Computed properties of Cs2IBr3F2 (I4mm)

Cs2IBr3F2 was modelled from CsI2F (P4/mmm; itself a constructed crystal) by replacing 75% of the I by Br in an ordered pattern.

Method
We optimised the atoms and lattice with plane-wave HSE06 in our DFT code, keeping the symmetry. For comparison we relaxed it with r2SCAN (our DFT code) and the machine-learned potential PET-MAD-S 1.6.

Computing times, on virtual CPUs of a shared AMD EPYC server
Method | k-points | One run
HSE06 (our DFT code) | 4×4×4 | 76 s on 2 CPUs
r2SCAN (our DFT code) | 4×4×4 | 48 s on 1 CPU
r2SCAN+rVV10 (our DFT code) | 4×4×4 | 38 s on 1 CPU
mTASK (VASP) | 4×4×4 | not given
HISS (our DFT code) | 3×3×3 | 86 s on 1 CPU
PET-MAD-S 1.6 | n/a | under 1 s on 1 CPU
One run is the wall time to compute the 8-atom cell from scratch, at fixed geometry with those k-points, plus any analysis of its bands, orbitals and charges, which differs between methods. Semilocal runs correct the energies, forces and stresses of HISS (our DFT code) for a coarse k-mesh, and a single run's time leaves them out.

Spin-orbit coupling is left out of the properties listed below, though the crystal holds I. The formation energy's elemental references include the Br2 molecule and the I2 molecule.

Structure
{"space_group": "I4mm (No. 107)", "abc_angstrom": [6.153, 6.153, 15.379], "angles": [90, 90, 90], "sites": [["F", "2a", 0, 0, 0.9832], ["F", "2a", 0, 0, 0.4765], ["Br", "2a", 0, 0, 0.1784], ["Br", "2a", 0, 0, 0.6689], ["Br", "2a", 0, 0, 0.3328], ["I", "2a", 0, 0, 0.8359], ["Cs", "4b", 0, 0.5, 0.0122]]}

Stability
At 0 K, PBEsol in our DFT code finds almost no stiffness against one strain. Its HSE06 energy of mixing from CsI2F and CsBr2F in the P4/mmm structure is −29 meV/atom.

Properties
Method | Band gap (eV) | Formation energy (eV/atom) | Volume per atom (Å³) | Bulk modulus (GPa)
HSE06 | 3.07 | −1.474 | 36.39 | n/a
r2SCAN | 2.06 | −1.614 | 35.09 | n/a
PET-MAD-S 1.6 | n/a | −1.628 | 34.96 | 15

In HSE06 the gap is indirect. Local-orbital LDA in the program CP2K disagrees on the volume per atom, giving 31.74 Å³.